Relaxed structures from a DFT study of the reaction AsH2C(CH3)3(g) → AsHC(CH3)3* + H* (dissociative adsorption) at two neighbouring rebonded atoms at a step's foot (bare Si and bare Si) on clean Si(001)-2×1 with rebonded SB steps

They can include metastable forms and reference structures, such as a clean host or a free molecule. Learned potentials proposed many of the starting structures, and made any amorphous part.

A slab (AsC4H75Si204), relaxed in r2SCAN+rVV10 with the first 128 atoms held:
284
Lattice="15.3748 0 0 0 30.7495 0 0 0 27.5" pbc="T T F"
H 1.922 0.789 6
H 5.766 0.789 6
H 9.609 0.789 6
H 13.453 0.789 6
H 1.922 3.055 6
H 5.766 3.055 6
H 9.609 3.055 6
H 13.453 3.055 6
H 1.922 4.633 6
H 5.766 4.633 6
H 9.609 4.633 6
H 13.453 4.633 6
H 1.922 6.899 6
H 5.766 6.899 6
H 9.609 6.899 6
H 13.453 6.899 6
H 1.922 8.476 6
H 5.766 8.476 6
H 9.609 8.476 6
H 13.453 8.476 6
H 1.922 10.742 6
H 5.766 10.742 6
H 9.609 10.742 6
H 13.453 10.742 6
H 1.922 12.32 6
H 5.766 12.32 6
H 9.609 12.32 6
H 13.453 12.32 6
H 1.922 14.586 6
H 5.766 14.586 6
H 9.609 14.586 6
H 13.453 14.586 6
H 1.922 16.164 6
H 5.766 16.164 6
H 9.609 16.164 6
H 13.453 16.164 6
H 1.922 18.43 6
H 5.766 18.43 6
H 9.609 18.43 6
H 13.453 18.43 6
H 1.922 20.007 6
H 5.766 20.007 6
H 9.609 20.007 6
H 13.453 20.007 6
H 1.922 22.273 6
H 5.766 22.273 6
H 9.609 22.273 6
H 13.453 22.273 6
H 1.922 23.851 6
H 5.766 23.851 6
H 9.609 23.851 6
H 13.453 23.851 6
H 1.922 26.117 6
H 5.766 26.117 6
H 9.609 26.117 6
H 13.453 26.117 6
H 1.922 27.695 6
H 5.766 27.695 6
H 9.609 27.695 6
H 13.453 27.695 6
H 1.922 29.961 6
H 5.766 29.961 6
H 9.609 29.961 6
H 13.453 29.961 6
Si 1.922 1.922 6.968
Si 5.766 1.922 6.968
Si 9.609 1.922 6.968
Si 13.453 1.922 6.968
Si 1.922 5.766 6.968
Si 5.766 5.766 6.968
Si 9.609 5.766 6.968
Si 13.453 5.766 6.968
Si 1.922 9.609 6.968
Si 5.766 9.609 6.968
Si 9.609 9.609 6.968
Si 13.453 9.609 6.968
Si 1.922 13.453 6.968
Si 5.766 13.453 6.968
Si 9.609 13.453 6.968
Si 13.453 13.453 6.968
Si 1.922 17.297 6.968
Si 5.766 17.297 6.968
Si 9.609 17.297 6.968
Si 13.453 17.297 6.968
Si 1.922 21.14 6.968
Si 5.766 21.14 6.968
Si 9.609 21.14 6.968
Si 13.453 21.14 6.968
Si 1.922 24.984 6.968
Si 5.766 24.984 6.968
Si 9.609 24.984 6.968
Si 13.453 24.984 6.968
Si 1.922 28.828 6.968
Si 5.766 28.828 6.968
Si 9.609 28.828 6.968
Si 13.453 28.828 6.968
Si 0 1.922 8.327
Si 3.844 1.922 8.327
Si 7.687 1.922 8.327
Si 11.531 1.922 8.327
Si 0 5.766 8.327
Si 3.844 5.766 8.327
Si 7.687 5.766 8.327
Si 11.531 5.766 8.327
Si 0 9.609 8.327
Si 3.844 9.609 8.327
Si 7.687 9.609 8.327
Si 11.531 9.609 8.327
Si 0 13.453 8.327
Si 3.844 13.453 8.327
Si 7.687 13.453 8.327
Si 11.531 13.453 8.327
Si 0 17.297 8.327
Si 3.844 17.297 8.327
Si 7.687 17.297 8.327
Si 11.531 17.297 8.327
Si 0 21.14 8.327
Si 3.844 21.14 8.327
Si 7.687 21.14 8.327
Si 11.531 21.14 8.327
Si 0 24.984 8.327
Si 3.844 24.984 8.327
Si 7.687 24.984 8.327
Si 11.531 24.984 8.327
Si 0 28.828 8.327
Si 3.844 28.828 8.327
Si 7.687 28.828 8.327
Si 11.531 28.828 8.327
Si 0.002 3.834 9.614
Si 7.687 3.833 9.614
Si 3.844 3.854 9.616
Si 11.531 3.854 9.615
Si 3.829 11.529 9.627
Si 7.634 11.518 9.613
Si 11.521 11.529 9.614
Si 15.33 11.518 9.613
Si 0.015 26.907 9.618
Si 3.891 26.922 9.619
Si 7.701 26.907 9.618
Si 11.579 26.922 9.618
Si -0.001 15.376 9.675
Si 3.885 15.371 9.669
Si 7.681 15.376 9.673
Si 11.571 15.373 9.668
Si 3.875 19.22 9.714
Si 7.656 19.216 9.714
Si 11.56 19.219 9.711
Si 15.34 19.216 9.713
Si 3.85 23.06 9.675
Si 7.651 23.063 9.67
Si 11.536 23.059 9.677
Si 15.338 23.063 9.671
Si 3.845 7.716 9.789
Si 7.692 7.703 9.798
Si 11.532 7.716 9.789
Si 15.372 7.704 9.798
Si 0.001 30.722 9.781
Si 3.841 30.736 9.793
Si 7.684 30.722 9.781
Si 11.529 30.736 9.791
Si 1.922 3.845 10.94
Si 5.766 3.844 10.939
Si 9.607 3.839 10.938
Si 13.454 3.84 10.937
Si 1.883 11.495 10.897
Si 9.568 11.471 10.861
Si 13.429 11.558 10.95
Si 1.956 26.944 10.889
Si 9.644 26.941 10.887
Si 5.729 11.562 10.98
Si 1.95 15.356 10.964
Si 9.631 15.355 10.958
Si 1.919 19.216 11.008
Si 9.609 19.212 11.011
Si 1.902 23.075 10.965
Si 9.586 23.074 10.967
Si 5.804 26.865 10.971
Si 13.492 26.864 10.969
Si 5.786 15.4 11.08
Si 13.475 15.405 11.075
Si 5.748 23.025 11.079
Si 13.436 23.022 11.08
Si 1.926 7.745 11.233
Si 5.764 7.758 11.233
Si 9.62 7.752 11.239
Si 13.445 7.769 11.241
Si 5.765 19.213 11.189
Si 13.448 19.212 11.185
Si 1.913 30.701 11.228
Si 5.768 30.686 11.227
Si 9.597 30.694 11.222
Si 13.46 30.679 11.221
Si 1.913 13.392 12.219
Si 9.596 13.372 12.169
Si 1.93 25.045 12.204
Si 9.617 25.044 12.205
Si 13.476 13.439 12.337
Si 1.94 17.267 12.31
Si 9.628 17.263 12.317
Si 1.908 21.165 12.315
Si 9.596 21.159 12.316
Si 9.49 1.998 12.449
Si 13.566 1.991 12.445
Si 13.355 5.688 12.448
Si 5.797 13.445 12.368
Si 5.738 24.983 12.359
Si 13.423 24.982 12.354
Si 1.815 2.009 12.457
Si 5.868 2.001 12.455
Si 2.029 5.683 12.457
Si 5.664 5.688 12.453
Si 9.712 5.68 12.451
Si 9.508 9.83 12.522
Si 13.553 9.854 12.548
Si 2.004 28.643 12.539
Si 9.693 28.64 12.537
Si 1.816 9.799 12.559
Si 5.88 9.812 12.576
Si 5.755 17.243 12.56
Si 13.44 17.247 12.56
Si 5.779 21.18 12.559
Si 13.466 21.174 12.559
Si 5.662 28.624 12.553
Si 13.349 28.622 12.552
Si 3.843 2.902 13.191
Si 11.53 2.861 13.167
Si 0.003 4.786 13.189
Si 7.687 4.784 13.189
Si 3.841 10.693 13.346
Si 7.685 27.731 13.34
Si 15.371 27.732 13.344
Si 11.516 10.665 13.518
Si 11.475 13.161 13.535
Si 0.024 12.932 13.618
Si 7.738 12.914 13.607
Si 3.806 13.14 13.58
Si 0.038 25.278 13.568
Si 7.729 25.282 13.572
Si 3.804 25.495 13.615
Si 11.493 25.495 13.615
Si 3.74 17.028 13.838
Si 11.428 17.042 13.844
Si 7.789 17.136 13.793
Si 0.103 17.171 13.787
Si 0.11 21.332 13.837
Si 3.748 21.287 13.795
Si 11.434 21.273 13.792
Si 7.795 21.372 13.84
Si 7.683 2.555 13.905
Si 15.371 2.557 13.902
Si 3.848 5.132 13.901
Si 11.535 5.079 13.865
Si 0.006 10.434 14.032
Si 7.728 10.424 14.034
Si 3.816 27.991 13.989
Si 11.504 27.992 13.992
Si 8.661 14.936 14.408
Si 0.931 14.96 14.409
Si 2.884 23.474 14.404
Si 10.587 23.471 14.409
Si 2.977 19.165 14.559
Si 8.502 19.242 14.639
Si 10.732 19.173 14.66
Si 0.753 19.231 14.796
Si 3.161 14.984 15.044
Si 10.884 14.983 15.047
Si 0.658 23.411 15.009
Si 8.36 23.431 15.03
H 10.192 7.685 15.125
H 12.775 7.705 15.182
As 11.454 10.281 15.883
C 10.193 7.776 16.214
C 12.725 7.795 16.27
H 9.281 8.293 16.517
H 10.285 11.005 16.487
H 12.599 10.997 16.541
H 10.17 6.762 16.623
H 13.616 8.326 16.614
H 12.747 6.781 16.679
C 11.443 8.485 16.722
C 11.407 8.667 18.234
H 10.508 9.192 18.56
H 12.282 9.207 18.6
H 11.405 7.679 18.704

A slab (AsC4H75Si204), relaxed in r2SCAN+rVV10 with the first 128 atoms held:
284
Lattice="15.3748 0 0 0 30.7495 0 0 0 27.5" pbc="T T F"
H 1.922 0.789 6
H 5.766 0.789 6
H 9.609 0.789 6
H 13.453 0.789 6
H 1.922 3.055 6
H 5.766 3.055 6
H 9.609 3.055 6
H 13.453 3.055 6
H 1.922 4.633 6
H 5.766 4.633 6
H 9.609 4.633 6
H 13.453 4.633 6
H 1.922 6.899 6
H 5.766 6.899 6
H 9.609 6.899 6
H 13.453 6.899 6
H 1.922 8.476 6
H 5.766 8.476 6
H 9.609 8.476 6
H 13.453 8.476 6
H 1.922 10.742 6
H 5.766 10.742 6
H 9.609 10.742 6
H 13.453 10.742 6
H 1.922 12.32 6
H 5.766 12.32 6
H 9.609 12.32 6
H 13.453 12.32 6
H 1.922 14.586 6
H 5.766 14.586 6
H 9.609 14.586 6
H 13.453 14.586 6
H 1.922 16.164 6
H 5.766 16.164 6
H 9.609 16.164 6
H 13.453 16.164 6
H 1.922 18.43 6
H 5.766 18.43 6
H 9.609 18.43 6
H 13.453 18.43 6
H 1.922 20.007 6
H 5.766 20.007 6
H 9.609 20.007 6
H 13.453 20.007 6
H 1.922 22.273 6
H 5.766 22.273 6
H 9.609 22.273 6
H 13.453 22.273 6
H 1.922 23.851 6
H 5.766 23.851 6
H 9.609 23.851 6
H 13.453 23.851 6
H 1.922 26.117 6
H 5.766 26.117 6
H 9.609 26.117 6
H 13.453 26.117 6
H 1.922 27.695 6
H 5.766 27.695 6
H 9.609 27.695 6
H 13.453 27.695 6
H 1.922 29.961 6
H 5.766 29.961 6
H 9.609 29.961 6
H 13.453 29.961 6
Si 1.922 1.922 6.968
Si 5.766 1.922 6.968
Si 9.609 1.922 6.968
Si 13.453 1.922 6.968
Si 1.922 5.766 6.968
Si 5.766 5.766 6.968
Si 9.609 5.766 6.968
Si 13.453 5.766 6.968
Si 1.922 9.609 6.968
Si 5.766 9.609 6.968
Si 9.609 9.609 6.968
Si 13.453 9.609 6.968
Si 1.922 13.453 6.968
Si 5.766 13.453 6.968
Si 9.609 13.453 6.968
Si 13.453 13.453 6.968
Si 1.922 17.297 6.968
Si 5.766 17.297 6.968
Si 9.609 17.297 6.968
Si 13.453 17.297 6.968
Si 1.922 21.14 6.968
Si 5.766 21.14 6.968
Si 9.609 21.14 6.968
Si 13.453 21.14 6.968
Si 1.922 24.984 6.968
Si 5.766 24.984 6.968
Si 9.609 24.984 6.968
Si 13.453 24.984 6.968
Si 1.922 28.828 6.968
Si 5.766 28.828 6.968
Si 9.609 28.828 6.968
Si 13.453 28.828 6.968
Si 0 1.922 8.327
Si 3.844 1.922 8.327
Si 7.687 1.922 8.327
Si 11.531 1.922 8.327
Si 0 5.766 8.327
Si 3.844 5.766 8.327
Si 7.687 5.766 8.327
Si 11.531 5.766 8.327
Si 0 9.609 8.327
Si 3.844 9.609 8.327
Si 7.687 9.609 8.327
Si 11.531 9.609 8.327
Si 0 13.453 8.327
Si 3.844 13.453 8.327
Si 7.687 13.453 8.327
Si 11.531 13.453 8.327
Si 0 17.297 8.327
Si 3.844 17.297 8.327
Si 7.687 17.297 8.327
Si 11.531 17.297 8.327
Si 0 21.14 8.327
Si 3.844 21.14 8.327
Si 7.687 21.14 8.327
Si 11.531 21.14 8.327
Si 0 24.984 8.327
Si 3.844 24.984 8.327
Si 7.687 24.984 8.327
Si 11.531 24.984 8.327
Si 0 28.828 8.327
Si 3.844 28.828 8.327
Si 7.687 28.828 8.327
Si 11.531 28.828 8.327
Si -0.001 3.834 9.617
Si 7.688 3.834 9.616
Si 3.843 3.854 9.615
Si 11.531 3.855 9.614
Si 3.829 11.53 9.623
Si 7.63 11.521 9.61
Si 11.522 11.531 9.611
Si 15.326 11.519 9.616
Si 0.014 26.907 9.619
Si 3.89 26.922 9.619
Si 7.701 26.907 9.618
Si 11.578 26.922 9.618
Si 3.888 15.372 9.669
Si 7.689 15.374 9.678
Si 11.573 15.371 9.669
Si 15.37 15.373 9.68
Si 3.873 19.219 9.713
Si 7.655 19.215 9.714
Si 11.559 19.219 9.712
Si 15.339 19.215 9.714
Si 3.852 23.059 9.675
Si 7.653 23.063 9.671
Si 11.538 23.058 9.677
Si 15.34 23.063 9.671
Si 0 7.702 9.794
Si 3.846 7.715 9.786
Si 7.69 7.702 9.792
Si 11.534 7.714 9.784
Si 3.841 30.737 9.793
Si 7.686 30.724 9.784
Si 11.528 30.737 9.792
Si 15.373 30.724 9.784
Si 9.566 11.489 10.848
Si 1.922 3.846 10.94
Si 5.765 3.844 10.939
Si 9.611 3.847 10.94
Si 13.45 3.847 10.942
Si 1.884 11.501 10.89
Si 1.954 26.945 10.889
Si 9.642 26.943 10.888
Si 5.726 11.564 10.977
Si 13.423 11.555 10.956
Si 9.641 15.345 10.968
Si 1.952 15.359 10.961
Si 1.918 19.215 11.01
Si 9.607 19.209 11.012
Si 1.904 23.075 10.965
Si 9.59 23.072 10.968
Si 5.804 26.865 10.97
Si 13.491 26.866 10.97
Si 5.79 15.401 11.08
Si 13.469 15.391 11.086
Si 5.75 23.023 11.08
Si 13.437 23.021 11.081
Si 1.93 7.743 11.227
Si 5.765 7.758 11.23
Si 9.618 7.751 11.225
Si 13.449 7.763 11.231
Si 5.763 19.21 11.186
Si 13.446 19.208 11.187
Si 1.912 30.701 11.229
Si 5.769 30.686 11.227
Si 9.601 30.701 11.228
Si 13.455 30.686 11.227
Si 1.917 13.396 12.214
Si 9.612 13.363 12.195
Si 1.93 25.045 12.203
Si 9.617 25.044 12.203
Si 1.939 17.266 12.312
Si 9.631 17.258 12.317
Si 1.91 21.165 12.315
Si 9.597 21.157 12.318
Si 5.796 13.445 12.366
Si 13.457 13.424 12.361
Si 5.736 24.982 12.356
Si 13.422 24.982 12.356
Si 1.815 2.01 12.457
Si 5.867 2.002 12.454
Si 9.503 2.011 12.458
Si 13.552 2.003 12.456
Si 2.029 5.684 12.456
Si 5.661 5.69 12.452
Si 9.713 5.69 12.451
Si 13.348 5.695 12.454
Si 1.837 9.799 12.542
Si 9.514 9.834 12.481
Si 13.552 9.837 12.537
Si 2.004 28.644 12.54
Si 9.691 28.643 12.538
Si 5.885 9.812 12.57
Si 5.757 17.242 12.561
Si 13.438 17.24 12.563
Si 5.779 21.175 12.558
Si 13.466 21.172 12.56
Si 5.662 28.624 12.554
Si 13.349 28.625 12.554
Si 3.843 2.903 13.191
Si 11.529 2.9 13.201
Si 7.687 4.789 13.184
Si 15.373 4.791 13.187
Si 3.852 10.697 13.347
Si 7.684 27.731 13.343
Si 15.371 27.734 13.345
Si 11.52 10.605 13.541
Si 0.028 12.938 13.611
Si 7.734 12.91 13.608
Si 3.805 13.143 13.578
Si 11.473 13.116 13.598
Si 0.038 25.277 13.567
Si 7.727 25.278 13.569
Si 3.804 25.495 13.614
Si 11.49 25.496 13.614
Si 3.742 17.022 13.838
Si 11.429 17.019 13.85
Si 7.794 17.148 13.792
Si 0.102 17.166 13.788
Si 0.112 21.327 13.837
Si 3.75 21.281 13.795
Si 7.796 21.342 13.839
Si 11.436 21.28 13.796
Si 7.684 2.562 13.9
Si 15.37 2.564 13.898
Si 3.847 5.133 13.902
Si 11.529 5.141 13.904
Si 0.025 10.446 13.986
Si 7.738 10.417 14.012
Si 3.817 27.992 13.99
Si 11.503 27.991 13.989
Si 8.648 14.936 14.415
Si 0.938 14.957 14.413
Si 2.892 23.47 14.403
Si 10.578 23.471 14.404
Si 2.978 19.16 14.558
Si 10.695 19.161 14.593
Si 8.466 19.229 14.733
Si 0.753 19.227 14.799
Si 0.665 23.408 15
Si 8.352 23.416 15.015
Si 3.17 14.982 15.055
Si 10.869 14.972 15.071
H 10.532 8.164 15.395
H 14.028 8.457 15.582
As 11.169 9.501 15.666
H 12.963 7.131 16.116
C 13.484 8.038 16.432
H 10.068 10.17 16.437
H 13.781 10.777 16.583
C 12.531 9.056 17.047
H 14.226 7.755 17.185
C 13.242 10.347 17.431
H 12.551 11.092 17.831
H 11.227 7.553 17.94
C 11.77 8.456 18.224
H 13.979 10.125 18.208
H 11.069 9.166 18.665
H 12.494 8.178 18.996

A slab (AsC4H75Si204), relaxed in r2SCAN+rVV10 with the first 128 atoms held:
284
Lattice="15.3748 0 0 0 30.7495 0 0 0 27.5" pbc="T T F"
H 1.922 0.789 6
H 5.766 0.789 6
H 9.609 0.789 6
H 13.453 0.789 6
H 1.922 3.055 6
H 5.766 3.055 6
H 9.609 3.055 6
H 13.453 3.055 6
H 1.922 4.633 6
H 5.766 4.633 6
H 9.609 4.633 6
H 13.453 4.633 6
H 1.922 6.899 6
H 5.766 6.899 6
H 9.609 6.899 6
H 13.453 6.899 6
H 1.922 8.476 6
H 5.766 8.476 6
H 9.609 8.476 6
H 13.453 8.476 6
H 1.922 10.742 6
H 5.766 10.742 6
H 9.609 10.742 6
H 13.453 10.742 6
H 1.922 12.32 6
H 5.766 12.32 6
H 9.609 12.32 6
H 13.453 12.32 6
H 1.922 14.586 6
H 5.766 14.586 6
H 9.609 14.586 6
H 13.453 14.586 6
H 1.922 16.164 6
H 5.766 16.164 6
H 9.609 16.164 6
H 13.453 16.164 6
H 1.922 18.43 6
H 5.766 18.43 6
H 9.609 18.43 6
H 13.453 18.43 6
H 1.922 20.007 6
H 5.766 20.007 6
H 9.609 20.007 6
H 13.453 20.007 6
H 1.922 22.273 6
H 5.766 22.273 6
H 9.609 22.273 6
H 13.453 22.273 6
H 1.922 23.851 6
H 5.766 23.851 6
H 9.609 23.851 6
H 13.453 23.851 6
H 1.922 26.117 6
H 5.766 26.117 6
H 9.609 26.117 6
H 13.453 26.117 6
H 1.922 27.695 6
H 5.766 27.695 6
H 9.609 27.695 6
H 13.453 27.695 6
H 1.922 29.961 6
H 5.766 29.961 6
H 9.609 29.961 6
H 13.453 29.961 6
Si 1.922 1.922 6.968
Si 5.766 1.922 6.968
Si 9.609 1.922 6.968
Si 13.453 1.922 6.968
Si 1.922 5.766 6.968
Si 5.766 5.766 6.968
Si 9.609 5.766 6.968
Si 13.453 5.766 6.968
Si 1.922 9.609 6.968
Si 5.766 9.609 6.968
Si 9.609 9.609 6.968
Si 13.453 9.609 6.968
Si 1.922 13.453 6.968
Si 5.766 13.453 6.968
Si 9.609 13.453 6.968
Si 13.453 13.453 6.968
Si 1.922 17.297 6.968
Si 5.766 17.297 6.968
Si 9.609 17.297 6.968
Si 13.453 17.297 6.968
Si 1.922 21.14 6.968
Si 5.766 21.14 6.968
Si 9.609 21.14 6.968
Si 13.453 21.14 6.968
Si 1.922 24.984 6.968
Si 5.766 24.984 6.968
Si 9.609 24.984 6.968
Si 13.453 24.984 6.968
Si 1.922 28.828 6.968
Si 5.766 28.828 6.968
Si 9.609 28.828 6.968
Si 13.453 28.828 6.968
Si 0 1.922 8.327
Si 3.844 1.922 8.327
Si 7.687 1.922 8.327
Si 11.531 1.922 8.327
Si 0 5.766 8.327
Si 3.844 5.766 8.327
Si 7.687 5.766 8.327
Si 11.531 5.766 8.327
Si 0 9.609 8.327
Si 3.844 9.609 8.327
Si 7.687 9.609 8.327
Si 11.531 9.609 8.327
Si 0 13.453 8.327
Si 3.844 13.453 8.327
Si 7.687 13.453 8.327
Si 11.531 13.453 8.327
Si 0 17.297 8.327
Si 3.844 17.297 8.327
Si 7.687 17.297 8.327
Si 11.531 17.297 8.327
Si 0 21.14 8.327
Si 3.844 21.14 8.327
Si 7.687 21.14 8.327
Si 11.531 21.14 8.327
Si 0 24.984 8.327
Si 3.844 24.984 8.327
Si 7.687 24.984 8.327
Si 11.531 24.984 8.327
Si 0 28.828 8.327
Si 3.844 28.828 8.327
Si 7.687 28.828 8.327
Si 11.531 28.828 8.327
Si 7.685 3.834 9.617
Si 15.373 3.834 9.617
Si 3.842 3.854 9.614
Si 11.529 3.854 9.615
Si 0.012 11.529 9.623
Si 3.891 11.517 9.615
Si 7.693 11.53 9.61
Si 11.587 11.52 9.608
Si 0.012 26.908 9.618
Si 3.89 26.923 9.619
Si 7.699 26.907 9.618
Si 11.577 26.923 9.618
Si 3.857 15.373 9.677
Si 7.654 15.372 9.672
Si 11.539 15.374 9.675
Si 15.34 15.373 9.671
Si 3.874 19.217 9.717
Si 7.655 19.217 9.711
Si 11.559 19.217 9.717
Si 15.341 19.217 9.71
Si 3.853 23.06 9.675
Si 7.653 23.062 9.673
Si 11.539 23.06 9.674
Si 15.341 23.063 9.672
Si 3.842 7.711 9.784
Si 7.683 7.705 9.796
Si 11.527 7.71 9.782
Si 15.37 7.706 9.798
Si 3.84 30.736 9.793
Si 7.685 30.724 9.784
Si 11.527 30.737 9.793
Si 15.372 30.724 9.784
Si 9.649 11.482 10.844
Si 1.922 3.845 10.94
Si 5.762 3.845 10.94
Si 9.607 3.846 10.94
Si 13.449 3.846 10.94
Si 1.957 11.49 10.888
Si 1.954 26.945 10.886
Si 9.641 26.944 10.886
Si 5.793 11.551 10.958
Si 13.489 11.561 10.977
Si 9.592 15.344 10.966
Si 1.907 15.353 10.962
Si 1.915 19.215 11.01
Si 9.602 19.209 11.014
Si 1.906 23.078 10.965
Si 9.594 23.076 10.966
Si 5.802 26.865 10.971
Si 13.49 26.867 10.97
Si 5.753 15.393 11.085
Si 13.436 15.402 11.079
Si 5.748 23.023 11.082
Si 13.435 23.025 11.079
Si 1.923 7.739 11.228
Si 9.609 7.749 11.226
Si 5.757 7.762 11.234
Si 13.44 7.756 11.231
Si 5.768 19.211 11.188
Si 13.454 19.212 11.185
Si 1.91 30.701 11.228
Si 5.767 30.685 11.227
Si 9.598 30.701 11.229
Si 13.454 30.687 11.227
Si 1.925 13.386 12.208
Si 9.608 13.358 12.186
Si 1.925 25.049 12.203
Si 9.615 25.048 12.203
Si 1.899 17.262 12.311
Si 9.584 17.254 12.317
Si 1.9 21.166 12.313
Si 9.589 21.163 12.314
Si 5.752 13.425 12.357
Si 13.416 13.444 12.361
Si 5.733 24.982 12.359
Si 13.42 24.984 12.356
Si 1.813 2.01 12.457
Si 5.862 2.002 12.454
Si 9.501 2.01 12.458
Si 13.55 2.003 12.454
Si 2.027 5.682 12.457
Si 5.653 5.693 12.454
Si 9.715 5.688 12.453
Si 13.34 5.69 12.455
Si 2.007 9.794 12.542
Si 5.662 9.836 12.543
Si 9.708 9.835 12.479
Si 1.998 28.643 12.538
Si 9.687 28.642 12.538
Si 13.325 9.811 12.571
Si 5.777 17.243 12.562
Si 13.459 17.245 12.557
Si 5.774 21.175 12.561
Si 13.461 21.177 12.555
Si 5.66 28.624 12.554
Si 13.347 28.626 12.553
Si 3.839 2.902 13.196
Si 11.527 2.904 13.197
Si 7.682 4.793 13.178
Si 15.369 4.792 13.185
Si 7.681 27.73 13.347
Si 15.367 27.731 13.348
Si 15.363 10.69 13.35
Si 7.703 10.611 13.54
Si 3.811 12.916 13.609
Si 11.481 12.899 13.604
Si 0.033 13.149 13.571
Si 7.742 13.129 13.583
Si 0.035 25.276 13.57
Si 7.725 25.275 13.571
Si 3.799 25.502 13.615
Si 11.489 25.503 13.614
Si 0.103 17.091 13.834
Si 3.741 17.113 13.795
Si 7.792 17.08 13.847
Si 11.428 17.1 13.797
Si 0.102 21.33 13.834
Si 3.74 21.305 13.8
Si 7.794 21.324 13.838
Si 11.432 21.301 13.797
Si 7.68 2.568 13.895
Si 15.367 2.564 13.898
Si 3.843 5.134 13.91
Si 11.527 5.136 13.908
Si 3.815 10.434 13.992
Si 11.476 10.416 14.014
Si 3.812 27.994 13.986
Si 11.5 27.995 13.988
Si 2.876 14.926 14.398
Si 10.549 14.914 14.408
Si 2.868 23.488 14.404
Si 10.568 23.485 14.405
Si 2.9 19.208 14.539
Si 10.605 19.201 14.541
Si 0.678 19.21 14.805
Si 8.383 19.205 14.801
Si 0.651 15.01 15.024
Si 8.333 14.998 15.044
Si 0.645 23.412 15.021
Si 8.345 23.409 15.015
H 5.372 8.28 15.399
H 8.967 8.393 15.534
As 8.091 9.601 15.713
H 6.525 7.038 15.942
C 5.901 7.876 16.265
H 5.316 10.559 16.538
H 8.993 10.448 16.563
H 5.146 7.478 16.949
C 6.71 8.947 16.988
C 5.85 10.137 17.392
H 8.106 7.534 17.894
H 6.439 10.922 17.872
H 5.097 9.798 18.11
C 7.461 8.366 18.181
H 8.063 9.118 18.693
H 6.727 7.984 18.897
